Relaxed surfaces of MgGeAs2 (I-42d)

Miller indices refer to the conventional cell with roughly a = 6.0 Å, c = 11.1 Å. A slab's termination, or an adsorbate's site, needn't be the most stable one. Unless it was free, the lattice is the bulk crystal's, which may come from another functional.

A (110) slab (12 As, 6 Ge and 6 Mg atoms), relaxed in r2SCAN:
24
Lattice="6.9685 0 0 -1.8671 6.7137 0 0 0 25.0729" pbc="T T F"
As 2.737 6.004 6.831
As -0.049 2.438 7.252
Ge 6.577 0.072 7.717
Mg 2.363 3.546 7.655
As -0.692 5.766 9.211
Mg 1.784 6.677 9.219
Ge -0.854 3.324 9.37
As 3.807 2.547 9.561
As 0.31 2.56 11.391
As 2.727 5.748 11.508
Mg -1.77 6.669 11.468
Ge 2.63 3.313 11.551
Ge 1.696 6.669 13.522
As 3.661 2.391 13.564
Mg -0.836 3.313 13.605
As -0.623 5.917 13.682
As 2.873 5.904 15.512
Ge -1.788 6.681 15.702
As 0.242 2.409 15.862
Mg 2.717 3.32 15.854
Mg 3.296 0.189 17.418
Ge 5.643 3.428 17.355
As -0.982 5.795 17.821
As 3.671 2.648 18.242

A (102) slab (24 As, 12 Ge and 12 Mg atoms), relaxed in r2SCAN:
48
Lattice="5.9623 0 0 0 16.2892 0 0 0 24.6796" pbc="T T F"
As 4.45 2.237 6.862
As 4.723 6.077 7.018
As 4.117 14.197 6.954
As 4.362 9.903 7.292
Mg 5.623 12.223 7.637
Mg 5.569 16.224 7.595
Ge 5.628 3.973 7.78
Ge 5.725 8.043 7.919
Mg 3.116 1.882 9.14
Mg 3.081 5.922 9.148
Ge 3.141 14.098 9.12
As 1.634 8.075 9.342
Ge 3.032 10.099 9.338
As 1.689 12.105 9.293
As 1.606 16.02 9.304
As 1.45 3.918 9.383
As 4.712 1.716 11.249
As 4.543 14.073 11.154
As 4.549 5.67 11.337
Ge 0.116 15.968 11.26
Ge 0.091 3.748 11.41
As 4.396 9.912 11.356
Mg 0.105 11.946 11.386
Mg 0.038 7.843 11.452
Mg 3.019 1.606 13.227
As 1.568 3.78 13.343
Ge 3.072 5.701 13.27
Mg 3.086 13.793 13.294
As 1.415 15.827 13.324
As 1.731 7.733 13.43
Ge 3.097 9.771 13.419
As 1.562 11.666 13.526
As 4.615 1.374 15.337
As 4.431 5.532 15.297
Ge 0.05 15.64 15.342
As 4.587 9.719 15.376
As 4.67 13.633 15.387
Mg 0.1 3.528 15.531
Mg 0.135 7.568 15.539
Ge 0.159 11.641 15.56
Ge 2.744 1.407 16.76
Ge 2.647 5.477 16.9
Mg 2.642 13.516 17.042
Mg 2.588 9.515 17.085
As 1.381 15.836 17.387
As 1.742 3.372 17.661
As 1.135 11.542 17.726
As 1.469 7.212 17.818

A (116) slab (28 As, 14 Ge and 14 Mg atoms), relaxed in r2SCAN with the first 24 atoms held:
56
Lattice="8.432 0 0 0 13.8115 0 0 0 24.9483" pbc="T T F"
Ge 2.108 1.413 10.547
Mg 6.324 1.413 10.547
Ge 0 8.319 10.547
Mg 4.216 8.319 10.547
As 6.218 3.998 10.928
As 4.322 10.904 10.928
As 2.214 3.803 11.014
As 8.326 10.709 11.014
Mg 0 4.458 12.241
Ge 4.216 4.458 12.241
Mg 2.108 11.364 12.241
Ge 6.324 11.364 12.241
As 2.002 0.137 12.622
As 0.106 7.043 12.622
As 4.11 6.848 12.707
As 6.43 13.754 12.707
Ge 0 0.597 13.935
Mg 4.216 0.597 13.935
Ge 2.108 7.503 13.935
Mg 6.324 7.503 13.935
As 4.322 3.182 14.315
As 6.218 10.088 14.315
As 8.326 2.987 14.401
As 2.214 9.893 14.401
As 4.38 5.083 7.249
As 6.16 11.989 7.249
As 8.261 4.755 7.46
As 2.279 11.661 7.46
Ge 0.927 2.738 7.694
Mg 3.698 2.666 7.668
Ge 1.181 9.644 7.694
Mg 6.842 9.572 7.668
Mg 2.212 5.366 8.701
Mg 8.328 12.272 8.701
Ge 6.214 5.175 8.758
Ge 4.326 12.08 8.758
As 4.125 0.691 9.332
As 0.103 1.05 9.258
As 6.415 7.596 9.332
As 2.005 7.956 9.258
Ge 6.26 3.469 15.668
Mg 2.115 3.644 15.673
Ge 4.28 10.374 15.668
Mg 8.425 10.55 15.673
As 6.196 5.884 16.098
As 1.83 6.29 16.111
As 4.344 12.789 16.098
As 0.278 13.196 16.111
Ge 2.477 0.201 16.81
Ge 8.063 7.107 16.81
Mg 6.417 0.252 17.035
Mg 4.123 7.158 17.035
As 3.054 2.273 17.795
As 7.486 9.178 17.795
As 5.513 2.513 17.855
As 5.027 9.419 17.855

A (001) slab (24 As, 12 Ge and 12 Mg atoms), relaxed in r2SCAN:
48
Lattice="5.9623 0 0 0 11.9246 0 0 0 30.9654" pbc="T T F"
As 4.028 2.314 7.015
As 1.999 3.752 7.053
Ge 0.017 3.022 8.479
Mg 3.272 0.476 8.65
Mg 2.734 5.645 8.663
Ge 5.172 8.275 8.859
As 4.707 10.455 9.739
As 1.264 1.468 9.94
As 1.307 7.504 9.893
As 4.717 4.544 9.957
Mg 2.994 8.982 11.235
Mg 3.007 2.987 11.255
Ge 0.037 11.858 11.336
Ge 0.073 5.978 11.372
As 4.484 1.308 12.67
As 1.552 4.615 12.727
As 4.504 7.35 12.691
As 1.533 10.532 12.731
Mg 0.025 2.954 14.051
Ge 3.043 5.972 14.089
Mg 0.029 8.937 14.135
Ge 3.007 11.92 14.104
As 1.654 1.491 15.483
As 4.371 4.452 15.459
As 1.7 7.453 15.483
As 4.371 10.453 15.506
Mg 0.029 5.969 16.831
Mg 0.025 0.028 16.914
Ge 3.007 2.986 16.861
Ge 3.043 8.934 16.876
As 1.533 4.374 18.234
As 1.552 10.291 18.238
As 4.484 1.674 18.296
As 4.504 7.556 18.274
Ge 0.037 3.048 19.63
Ge 0.073 8.928 19.593
Mg 2.994 5.924 19.73
Mg 3.007 11.918 19.711
As 1.264 1.513 21.025
As 4.717 10.361 21.009
As 1.307 7.402 21.073
As 4.707 4.451 21.226
Ge 5.172 6.631 22.107
Mg 3.272 2.506 22.315
Mg 2.734 9.261 22.302
Ge 0.017 11.883 22.486
As 1.999 11.154 23.912
As 4.028 0.668 23.95

A (103) slab (32 As, 16 Ge and 16 Mg atoms), relaxed in r2SCAN with the first 22 atoms held:
64
Lattice="5.9623 0 0 0 21.0496 0 0 0 26.8929" pbc="T T F"
Mg 2.981 7.313 11.482
Mg 0 17.837 11.482
As 1.34 9.31 11.875
As 4.321 19.835 11.875
Mg 0 0.784 12.268
Mg 2.981 11.308 12.268
As 4.472 2.909 12.581
As 1.491 13.434 12.581
Ge 0 4.779 13.054
Ge 2.981 15.304 13.054
As 4.622 6.777 13.446
As 1.641 17.302 13.446
Ge 0 8.775 13.839
Ge 2.981 19.3 13.839
As 1.491 0.12 14.312
As 4.472 10.645 14.312
Mg 2.981 2.246 14.625
Mg 0 12.771 14.625
As 1.34 4.244 15.018
As 4.321 14.769 15.018
Mg 2.981 6.242 15.411
Mg 0 16.767 15.411
As 2.364 5.637 7.453
As 1.459 9.864 7.853
As 4.315 20.715 7.942
Ge 2.826 7.881 8.244
As 1.108 14.272 8.436
Ge 5.242 18.529 8.491
As 4.018 4.163 8.622
Mg 2.614 12.164 8.637
Mg 5.471 1.827 8.65
Mg 0.159 5.668 9.041
Mg 2.716 16.093 9.305
As 1.506 18.47 9.335
As 4.749 7.829 9.568
Ge 0.055 9.866 9.889
Ge 2.905 20.425 9.884
As 1.571 1.426 10.262
As 4.638 11.83 10.255
Ge 0.11 13.829 10.57
Ge 2.965 3.403 10.724
As 1.466 5.214 11.208
As 4.513 15.677 11.154
As 1.531 8.402 15.739
As 4.447 18.865 15.685
Ge 5.946 20.676 16.169
Ge 3.091 10.251 16.322
As 4.552 1.604 16.631
As 1.657 12.25 16.638
Ge 5.886 3.654 17.009
Ge 3.036 14.214 17.004
As 1.768 16.251 17.325
As 4.488 5.609 17.557
Mg 5.698 7.986 17.588
Mg 3.14 18.411 17.852
Mg 2.489 1.203 18.242
Mg 5.595 11.915 18.255
As 1.037 19.916 18.271
Ge 2.261 5.551 18.402
As 4.089 9.807 18.457
Ge 5.807 16.198 18.648
As 1.334 3.364 18.951
As 4.44 14.215 19.04
As 5.345 18.442 19.439

A (100) slab (32 As, 16 Ge and 16 Mg atoms), relaxed in r2SCAN:
64
Lattice="11.0969 0 0 0 11.9246 0 0 0 26.2446" pbc="T T F"
As 10.484 1.041 7.152
As 3.387 1.94 7.152
As 1.888 3.906 7.329
As 0.887 11 7.329
Ge 3.05 6.031 8.437
Ge 10.821 8.875 8.437
Ge 2.524 0.262 8.817
Ge 0.251 2.719 8.817
Mg 8.766 0.203 8.874
Mg 5.105 2.778 8.874
Mg 9.237 6.727 9.08
Mg 4.634 8.179 9.08
As 1.387 7.453 9.732
As 9.813 4.303 9.977
As 4.058 10.603 9.977
As 6.936 1.491 10.179
As 4.186 4.729 10.196
As 6.936 7.453 10.25
As 9.685 10.177 10.196
As 1.387 1.491 10.517
Ge 8.356 3.019 11.532
Ge 5.515 11.886 11.532
Mg 0.199 5.979 11.559
Mg 2.575 8.927 11.559
Ge 5.617 5.935 11.679
Ge 8.254 8.97 11.679
Mg 2.962 3.075 11.769
Mg 10.91 11.831 11.769
As 7.01 4.436 12.952
As 6.861 10.469 12.952
As 4.065 7.287 13.071
As 9.806 7.619 13.071
As 4.257 1.325 13.174
As 9.614 1.656 13.174
As 1.462 4.507 13.293
As 1.312 10.399 13.293
Mg 8.51 5.869 14.476
Mg 5.361 9.037 14.476
Ge 0.068 3.008 14.566
Ge 2.706 11.898 14.566
Mg 8.124 0.017 14.686
Mg 5.747 2.965 14.686
Ge 2.808 5.924 14.713
Ge 11.064 8.982 14.713
As 6.936 7.453 15.728
As 1.387 1.491 15.995
As 9.734 4.215 16.049
As 4.137 10.691 16.049
As 1.387 7.453 16.065
As 4.264 4.641 16.268
As 9.607 10.265 16.268
As 6.936 1.491 16.513
Mg 10.182 0.764 17.165
Mg 3.689 2.217 17.165
Ge 5.799 6.224 17.428
Mg 10.654 6.165 17.37
Mg 3.217 8.74 17.37
Ge 8.072 8.682 17.428
Ge 5.272 0.069 17.807
Ge 8.599 2.912 17.807
As 7.436 5.037 18.916
As 6.435 9.868 18.916
As 8.936 7.003 19.093
As 4.935 7.903 19.093
